Relaxed structures: amorphous As45Ge5Te30Se20

A learned potential made each cell by melting and quenching, and DFT then relaxed it at 0 K.

A cell of the glass, with its volume free (As44Ge5Se20Te29), relaxed in r2SCAN+rVV10:
98
Lattice="14.459 0 0 0 14.459 0 0 0 14.459" pbc="T T T"
Se 13.178 5.817 0.243
Se 0.559 9.087 0.33
As 9.9 13.021 0.292
As 5.989 9.801 0.493
Te 5.739 0.971 0.708
As 5.905 6.541 0.67
As 13.411 0.197 0.973
Ge 3.194 0.671 1.004
Se 1.922 2.687 1.238
Se 11.986 3.024 1.224
Te 11.446 9.238 1.26
As 11.356 5.306 1.732
Ge 9.964 1.949 1.874
Se 4.429 5.058 1.919
As 11.69 13.151 2.004
Te 2.828 11.409 2.053
As 13.835 10.137 2.151
Se 7.686 6.943 2.279
As 0.884 6.721 2.409
Se 7.055 10.758 2.44
Se 8.359 3.549 2.485
As 2.666 13.812 3.019
Te 0.123 14.385 3.29
Te 3.044 7.719 3.603
Te 10.418 0.184 3.714
Se 0.185 4.733 3.714
As 6.675 8.687 3.653
As 13.987 8.341 3.828
As 12.454 5.586 4.049
Te 5.779 0.62 4.216
Te 10.275 10.398 4.264
As 9.284 4.307 4.677
Se 11.514 3.509 4.854
As 6.182 3.094 5.015
As 8.748 8.387 5.049
As 1.473 9.266 5.05
Te 8.385 12.097 5.496
Se 3.49 4.852 5.705
As 8.426 2.362 5.907
As 3.875 0.11 6.041
Te 4.38 11.913 6.061
Te 12.881 10.788 6.293
Se 6.681 6.428 6.496
As 4.346 6.917 6.643
Se 13.867 2.007 7.019
As 4.705 3.17 7.003
Se 11.408 6.798 7.019
Te 0.951 7.499 6.995
As 8.209 9.867 7.026
Ge 13.025 8.469 7.506
Se 5.908 9.613 7.465
Te 11.556 14.232 7.47
Ge 6.453 4.64 8.04
Se 5.065 0.431 8.062
As 1.271 2.948 8.199
Te 8.816 3.606 8.209
Te 0.4 11.578 8.23
As 5.778 12.389 8.18
Te 9.003 13.603 8.423
As 12.165 1.988 8.757
As 3.608 5.992 8.934
As 10.428 7.4 9.203
Te 14.41 4.841 9.519
As 11.162 10.877 9.668
As 1.459 1.07 9.819
As 13.012 12.587 9.826
Te 2.707 8.303 9.861
As 12.445 8.781 9.877
Se 5.7 5.668 10.056
Te 4.027 12.123 10.117
As 7.678 10.042 10.56
Te 9.506 0.397 10.898
Te 13.551 1.233 10.945
As 11.537 6.059 10.948
Te 7.225 1.993 11.006
Te 2.679 2.706 11.473
Te 0.371 11.514 11.45
Se 10.201 4.114 11.554
Ge 5.473 10.557 11.599
As 7.79 7.915 11.913
As 0.453 3.971 11.986
Te 4.177 8.36 12.217
As 10.976 10.731 12.151
Te 5.437 0.45 12.336
As 10.243 7.508 12.534
As 8.585 11.284 12.496
As 11.502 13.068 12.842
Te 2.038 5.801 13.26
Te 7.046 4.759 13.525
Se 2.373 13.951 13.549
As 9.638 5.272 13.604
As 5.607 11.893 13.72
As 12.924 8.096 13.865
As 3.1 11.69 13.883
As 8.231 9.297 13.997
Te 13.726 12.278 14.076
Se 9.132 0.828 14.388
As 3.555 3.933 14.411

A cell of the glass, with its volume free (As46Ge5Se20Te31), relaxed in r2SCAN+rVV10:
102
Lattice="14.6211 0 0 0 14.6211 0 0 0 14.6211" pbc="T T T"
As 7.213 9.532 0.102
Ge 2.824 5.463 0.195
As 7.996 1.444 0.446
Te 13.355 1.177 0.503
As 6.724 5.827 0.747
Te 14.216 11.694 0.706
As 4.82 9.606 0.967
As 10.565 10.303 1.27
Te 3.427 0.627 1.446
As 11.257 6.209 1.577
As 4.786 12.045 1.566
Se 5.574 3.974 1.825
As 8.519 9.123 2.175
Te 12.301 8.644 2.404
Se 12.806 4.681 2.577
Te 2.458 11.51 2.692
Te 10.536 1.533 2.83
Te 3.143 5.653 2.757
As 7.953 2.086 2.855
As 1.688 14.018 3.004
Te 1.122 7.608 3.125
Te 9.336 5.524 3.192
As 12.538 13.212 3.313
As 10.511 11.698 3.4
Se 7.009 14.587 3.438
As 7.296 10.854 3.496
Te 5.378 9.076 3.558
As 11.188 3.777 4.137
Se 14.231 12.045 4.621
Se 3.98 1.659 4.791
As 11.61 9.956 4.793
Te 13.701 1.789 4.887
As 11.727 0.039 5.281
As 2.479 14.479 5.394
As 5.945 0.467 5.583
As 6.478 6.593 5.729
Se 9.667 8.875 5.723
Se 4.794 4.831 5.771
As 0.108 5.17 5.79
Te 3.971 12.279 5.834
Te 1.312 7.495 5.875
As 7.858 10.465 5.891
Te 8.834 12.917 6.038
Se 7.455 2.232 6.307
Ge 13.251 13.099 6.568
Te 8.722 5.476 6.658
Te 12.386 6.016 6.68
As 13.54 2.209 7.508
Ge 5.761 3.492 7.488
As 11.519 3.68 7.496
Se 12.032 11.227 7.532
Se 5.713 7.855 7.614
Te 0.832 3.907 7.949
Ge 10.171 12.558 8.209
Se 0.321 13.478 8.246
Se 4.046 2.017 8.276
Te 4.42 12.327 8.591
Se 1.072 10.103 8.722
As 6.549 13.873 8.772
Te 10.649 0.396 8.857
As 7.81 8.014 8.894
Te 3.066 5.925 8.972
As 8.419 5.67 9.23
As 6.213 4.605 9.661
Te 11.117 8.129 9.652
As 14.171 11.682 9.685
Ge 5.434 1.079 9.938
Se 9.087 11.363 9.943
Te 11.356 3.927 10.153
As 12.673 6.179 10.506
Te 3.697 8.219 10.545
Se 7.203 2.561 10.608
As 1.108 8.583 10.604
As 7.967 13.367 10.739
As 12.102 14.094 10.857
Te 14.179 1.064 11.09
Se 2.676 4.467 11.082
Te 7.115 8.307 11.399
Se 1.167 12.341 11.465
Se 3.838 0.424 11.56
As 10.003 8.779 11.99
As 6.401 12.106 12.192
As 0.631 4.917 12.255
As 10.758 0.926 12.451
As 1.252 10.16 12.613
Te 3.87 10.438 12.647
Se 9.677 6.541 12.743
As 12.708 2.46 12.825
As 12.075 6.143 12.967
As 5.436 14.217 13.154
Te 4.952 6.221 13.396
Te 12.597 8.64 13.353
As 12.503 12.441 13.447
As 7.424 4.391 13.455
As 0.024 13.658 13.549
Te 0.942 7.056 13.94
Te 1.654 3.183 14.009
As 3.546 13.109 14.33
As 5.888 2.643 14.386
Se 9.48 3.23 14.408
Te 7.816 12.074 14.432
As 11.237 14.279 14.586

A cell of the glass, with its volume free (As44Ge5Se20Te29), relaxed in r2SCAN+rVV10:
98
Lattice="14.4277 0 0 0 14.4277 0 0 0 14.4277" pbc="T T T"
Se 2.166 0.925 0.208
As 9.363 1.245 0.182
As 4.476 12.271 0.169
As 5.968 2.133 0.251
As 14.115 6.618 0.358
As 7.246 9.988 0.54
As 8.429 6.309 0.72
Ge 1.081 13.288 0.791
Te 5.405 6.457 0.955
As 9.832 12.517 0.962
Te 11.519 6.621 1.131
Te 0.105 9.873 1.206
As 12.383 2.562 1.82
As 13.223 12.913 1.789
Te 10.418 10.077 1.868
Se 6.035 12.865 1.917
As 1.383 4.237 2.073
Te 6.843 3.317 2.426
As 11.717 0.279 2.469
As 8.919 1.649 2.616
Te 3.797 7.854 2.793
Se 2.338 12.647 2.755
As 4.183 14.22 2.811
As 10.486 3.537 3.076
As 0.659 2.041 3.202
Se 14.149 5.403 3.397
Te 7.545 7.548 3.569
Se 2.828 2.382 4.228
Te 12.993 8.841 4.179
Te 3.902 5.875 4.688
As 12.861 11.415 4.705
As 11.895 0.282 4.932
As 13.995 3.503 4.924
As 6.641 0.523 5.051
As 9.44 6.469 5.141
As 11.591 2.757 5.174
Te 1.136 8.758 5.244
As 4.597 13.558 5.168
Te 8.356 12.991 5.319
As 0.853 11.445 5.415
Se 14.183 0.049 5.523
Se 9.733 9.827 5.541
As 6.121 6.815 5.773
As 7.709 4.852 5.905
As 2.926 0.771 6.012
As 11.482 10.877 6.743
Te 12.22 5.802 6.94
Se 5.701 10.276 6.878
As 9.02 8.042 7.071
As 6.772 1.407 7.339
Te 4.412 2.511 7.35
Ge 7.253 11.978 7.432
Te 0.982 11.681 8.026
Te 10.829 1.745 8.221
Te 0.578 3.128 8.225
Se 8.461 5.116 8.19
Te 2.992 8.73 8.238
As 12.728 9.319 8.164
As 13.615 13.59 8.346
Te 4.61 5.878 8.433
As 11.017 7.536 8.519
Ge 12.47 3.748 8.605
As 10.533 12.361 8.565
Te 6.014 13.807 8.803
Se 8.702 10.906 9.016
Se 0.308 6.894 9.119
As 4.764 10.467 9.096
As 0.94 0.762 9.239
As 6.554 4.207 9.381
As 11.818 10.82 10.078
As 1.529 8.53 10.49
Se 6.252 9.205 10.542
Se 13.392 12.514 10.639
Ge 5.197 7.072 10.666
Te 10.46 0.74 10.79
Se 12.193 4.541 10.808
As 0.04 5.368 11.028
Te 7.889 1.603 11.326
Se 6.826 5.487 11.416
Se 0.109 1.089 11.479
Te 3.972 2.576 11.454
Se 3.097 13.073 11.462
Te 3.044 7.139 12.176
Ge 2.334 0.739 12.26
Te 13.656 7.505 12.37
Se 9.8 8.231 12.409
Te 5.655 13.021 12.365
Te 8.356 11.71 13.242
As 10.286 6.057 13.335
As 7.656 7.958 13.53
Te 1.257 11.298 13.491
As 8.016 3.036 13.577
Te 4.206 3.952 13.906
Se 11.425 2.448 14.085
Te 0.162 4.122 14.139
As 11.976 12.541 14.116
Se 4.913 9.929 14.398
As 12.193 9.991 14.363

A cell of the glass, with its volume free (As46Ge5Se20Te31), relaxed in r2SCAN+rVV10:
102
Lattice="14.6969 0 0 0 14.6969 0 0 0 14.6969" pbc="T T T"
As 7.866 4.826 0.14
Se 8.754 12.758 0.128
As 5.408 4.788 0.223
Se 11.206 0.266 0.484
Se 4.976 13.035 0.516
As 0.764 10.984 0.644
Ge 12.636 2.054 0.79
Te 11.61 8.8 0.877
Se 14.402 13.119 1.051
As 1.619 1.421 1.255
Se 11.595 4.227 1.289
Te 3.31 7.88 1.297
Se 6.463 1.449 1.355
As 8.486 2.765 1.394
Se 1.915 3.814 1.41
As 7.198 7.917 1.625
As 6.455 10.237 1.989
Te 14.214 9.284 2.425
As 14.205 1.481 2.596
Te 5.057 4.308 2.777
Te 10.426 10.515 2.768
As 4.286 9.637 3.022
As 3.025 1.079 3.294
As 0.327 3.749 3.274
Te 7.761 4.259 3.483
Se 2.075 13.581 3.759
As 6.391 13.907 3.913
Te 9.96 0.629 4.027
Te 10.342 6.499 4.021
Te 12.328 12.867 4.115
As 5.364 7.776 4.271
As 12.575 10.262 4.288
As 8.658 13.069 4.498
As 1.605 2.379 4.926
Te 12.144 3.142 5.013
Te 1.976 6.14 4.984
Se 12.623 6.91 5.14
As 5.368 12.107 5.231
Se 6.138 1.152 5.305
Te 7.19 9.226 5.501
As 3.36 4.012 5.617
As 3.06 12.906 5.84
As 2.995 9.726 6.026
Te 13.898 14.269 5.958
Te 8.709 7.007 6.169
As 3.872 7.428 6.256
As 10.536 1.642 6.401
Te 0.426 9.737 6.523
As 12.079 5.172 6.748
As 3.225 0.415 6.989
As 9.706 10.798 7.044
As 8.705 13.125 6.996
Ge 5.659 0.09 7.397
As 8.087 3.31 7.413
As 6.353 12.434 7.454
Se 11.99 0.088 7.563
Se 14.252 4.936 7.76
Se 6.348 4.997 7.809
Te 12.136 11.31 7.932
Te 2.711 3.757 8.203
As 3.237 10.648 8.376
Se 1.738 7.214 8.815
Se 1.91 14.316 8.852
Te 7.315 1.358 8.98
Se 8.625 9.841 8.984
As 1.076 9.521 9.094
Te 9.946 3.973 9.302
Te 11.527 7.539 9.253
Se 4.918 9.227 9.333
As 5.044 3.816 9.435
As 13.6 4.436 10.075
As 12.199 9.916 10.099
Ge 3.485 7.637 10.354
As 3.7 14.511 10.443
Te 10.567 1.709 10.709
Te 10.008 13.007 10.663
As 9.912 10.38 10.922
Te 7.231 13.022 11.032
As 13.17 6.687 11.072
Te 1.26 4.382 11.314
Te 4.915 5.726 11.306
Te 3.877 12.05 11.461
As 0.363 12.099 11.801
Se 2.234 8.499 12.212
Te 13.254 13.961 12.245
As 6.796 0.587 12.323
Te 7.897 4.046 12.318
Se 11.391 5.801 12.461
Te 2.425 0.684 12.567
As 8.98 1.737 12.854
As 1.944 6.237 13.121
As 2.165 12.868 13.338
As 13.964 10.529 13.417
As 7.779 11.08 13.422
Se 13.752 2.748 13.475
Ge 12.857 4.856 14.073
As 12.519 12.558 14.31
Te 8.876 8.613 14.363
As 5.491 10.808 14.469
As 5.454 7.292 14.641
Ge 6.912 14.292 14.582
Te 14.575 6.725 14.68

A cell of the glass, with its volume free (As44Ge5Se20Te29), relaxed in r2SCAN+rVV10:
98
Lattice="14.432 0 0 0 14.432 0 0 0 14.432" pbc="T T T"
Te 2.821 13.845 0.05
Te 11.345 11.534 0.32
Te 8.79 14.223 0.26
As 8.589 6.53 0.472
As 0.881 7.772 0.458
Se 0.573 10.212 0.526
As 10.576 5.014 0.553
As 5.841 11.762 0.577
As 6.776 1.427 0.767
As 12.805 7.756 0.793
Te 0.107 13.898 0.815
Se 9.706 8.474 1.336
As 1.344 3.488 1.464
Te 11.746 1.052 1.747
Te 5.237 7.585 1.697
As 3.904 10.967 1.886
As 13.514 4.16 2.278
As 7.325 10.811 2.383
Se 5.134 3.691 2.732
Te 1.154 1.129 2.923
As 8.902 3.631 2.872
Te 1.534 7.23 2.996
Te 9.449 14.307 3.098
As 6.977 2.073 3.198
Te 4.246 13.145 3.295
As 5.381 9.586 3.391
Ge 5.86 5.789 3.571
As 13.163 2.088 3.683
Te 14.402 10.036 3.76
Se 8.219 5.655 3.965
Te 11.666 6.548 4.047
Se 12.74 12.072 4.055
Te 6.94 12.713 4.118
As 14.207 5.641 4.176
Se 10.255 2.864 4.77
As 10.384 10.456 4.805
Te 2.025 3.216 5.108
Se 8.331 9.078 5.145
As 3.963 1.502 5.189
Te 4.852 6.771 5.667
As 13.397 13.712 5.724
Ge 11.739 8.622 5.768
As 10.666 4.833 6.099
Se 14.047 9.087 6.147
As 2.48 14.186 6.25
Te 10.97 14.188 6.574
Te 5.871 2.419 6.745
Te 12.941 3.751 6.848
Te 4.165 12.207 6.762
Ge 10.655 11.654 7.041
Ge 8.601 8.992 7.489
As 14.369 12.381 7.623
As 4.936 4.69 7.722
Se 10.712 7.893 7.801
As 1.104 5.739 7.919
As 7.365 5.37 8.072
Se 8.669 11.236 8.303
Te 2.025 1.014 8.463
As 12.539 11.009 8.56
Te 9.492 2.493 8.803
Te 3.075 7.291 8.83
As 14.003 0.055 8.894
As 14.138 7.505 9.05
Te 6.924 7.759 9.037
As 3.926 12.682 9.296
Ge 12.985 4.166 9.44
Se 5.959 13.942 9.495
Se 0.921 4.12 9.738
Se 4.208 3.563 10.022
As 4.687 10.394 10.109
As 7.793 4.063 10.192
Se 12.369 6.324 10.177
Te 11.588 2.222 10.519
Te 11.54 12.473 10.513
Te 1 10.206 10.847
As 1.399 7.605 10.86
Se 6.641 10.952 11.412
Te 14.026 13.541 11.364
As 5.294 5.122 11.472
As 9.576 5.21 11.503
Te 2.573 0.246 11.846
As 6.231 13.623 11.819
Se 8.361 0.059 11.899
As 3.203 10.997 11.992
Se 10 8.857 12.094
As 2.243 2.826 12.341
As 5.917 2.954 12.463
As 8.306 7.13 12.484
Se 3.853 9.039 13.237
As 9.594 3.459 13.282
Te 3.686 5.578 13.561
Se 12.24 6.094 13.598
As 6.145 9.7 13.59
As 12.986 9.726 13.692
Se 0.292 2.927 13.86
As 9.276 10.1 14.022
As 3.949 3.033 14.097
As 7.356 3.685 14.348

A cell of the glass, with its volume free (As46Ge5Se20Te31), relaxed in r2SCAN+rVV10:
102
Lattice="14.6536 0 0 0 14.6536 0 0 0 14.6536" pbc="T T T"
Te 6.362 4.789 0.509
Te 1.177 11.944 0.921
Te 8.932 1.812 1.013
Te 2.034 4.056 1.082
Te 9.546 7.528 1.11
Te 13.459 8.756 1.12
Se 8.66 11.878 1.053
Se 3.764 0.326 1.334
Te 14.35 0.655 1.824
As 9.239 5.1 2.083
Ge 2.032 1.684 2.222
As 10.696 11.367 2.193
As 7.174 13.457 2.192
As 13.716 3.145 2.362
As 4.991 11.34 2.773
Te 11.059 13.942 2.835
Te 3.973 8.905 3.028
As 8.573 0.552 3.314
As 11.479 2.733 3.372
Se 11.24 5.13 3.419
Te 5.747 1.577 3.786
Te 4.098 5.074 3.824
Se 7.562 5.475 3.868
Te 7.685 8.999 3.862
As 3.422 12.832 3.971
Te 1.494 5.806 4.308
Te 13.795 11.32 4.306
Te 9.989 10.277 4.511
Se 2.074 1.954 4.602
As 0.227 3.447 4.644
As 5.978 10.68 4.9
Se 13.254 7.712 5.029
Ge 12.365 13.391 5.066
Te 2.201 9.263 5.236
Te 7.404 12.864 5.349
As 5.067 14.187 5.368
As 8.562 4.094 5.548
As 11.953 2.646 5.807
Ge 6.423 2.976 5.968
As 3.251 11.526 6.123
As 13.424 0.67 6.223
As 12.892 9.731 6.269
As 4.555 4.63 6.385
Se 9.836 7.24 6.554
Se 1.258 12.822 6.704
Se 10.027 1.515 6.753
As 13.409 6.093 6.833
Se 11.081 12.66 6.929
Te 5.988 6.722 7.014
As 8.383 5.613 7.564
Se 0.27 9.6 7.647
Te 6.684 1.235 7.912
As 11.648 0.136 7.954
As 0.751 2.728 8.029
As 0.663 7.222 8.072
As 2.553 14.284 8.117
As 11.626 7.193 8.251
As 7.82 10.892 8.352
As 9.946 9.723 8.944
Se 13.15 3.683 8.953
As 4.674 2.476 9.061
Se 1.998 4.344 9.343
Se 3.833 12.693 9.378
As 8.67 12.951 9.536
Te 0.569 0.611 9.552
Se 3.176 9.328 9.657
Te 10.859 5.348 9.905
Te 6.125 4.492 9.975
As 10.874 11.808 10.028
Te 14.534 11.64 10.397
Ge 14.618 4.756 10.53
Te 14.272 7.338 10.537
As 6.719 10.145 10.491
Te 8.537 8.222 10.612
As 2.496 11.287 10.898
Te 4.483 0.913 11.22
As 3.092 7.742 11.485
As 7.585 12.147 11.699
Te 12.367 0.116 11.84
As 7.198 3.02 11.86
Ge 9.939 11.733 12.243
As 3.595 4.375 12.31
As 5.447 7.367 12.308
As 14.501 13.36 12.442
Se 14.362 3.563 12.582
As 7.921 5.12 13.015
As 5.12 2.601 13.133
Se 2.213 9.096 13.251
Te 4.489 12.668 13.317
As 1.906 2.871 13.404
Se 10.649 13.745 13.405
As 13.117 10.09 13.543
Se 10.115 4.326 13.624
As 10.822 6.663 13.59
Se 10.67 9.941 13.666
Te 6.189 9.307 13.88
As 4.307 6.037 14.079
As 2.354 13.959 14.284
Te 13.399 6.391 14.364
Te 7.032 0.134 14.494
As 3.858 10.381 14.521
As 13.425 12.384 14.472
